Relaxed crystal structures

NaInTe2 (Pna21), relaxed in r2SCAN+rVV10:
{"group": "Pna2_1", "cell": {"a": 7.849, "b": 10.205, "c": 7.56}, "sites": [["Na", "4a", 0.4175, 0.1162, 0.495], ["In", "4a", 0.071, 0.126, 0.0128], ["Te", "4a", 0.0451, 0.1129, 0.3812], ["Te", "4a", 0.4104, 0.1447, 0.9005]]}
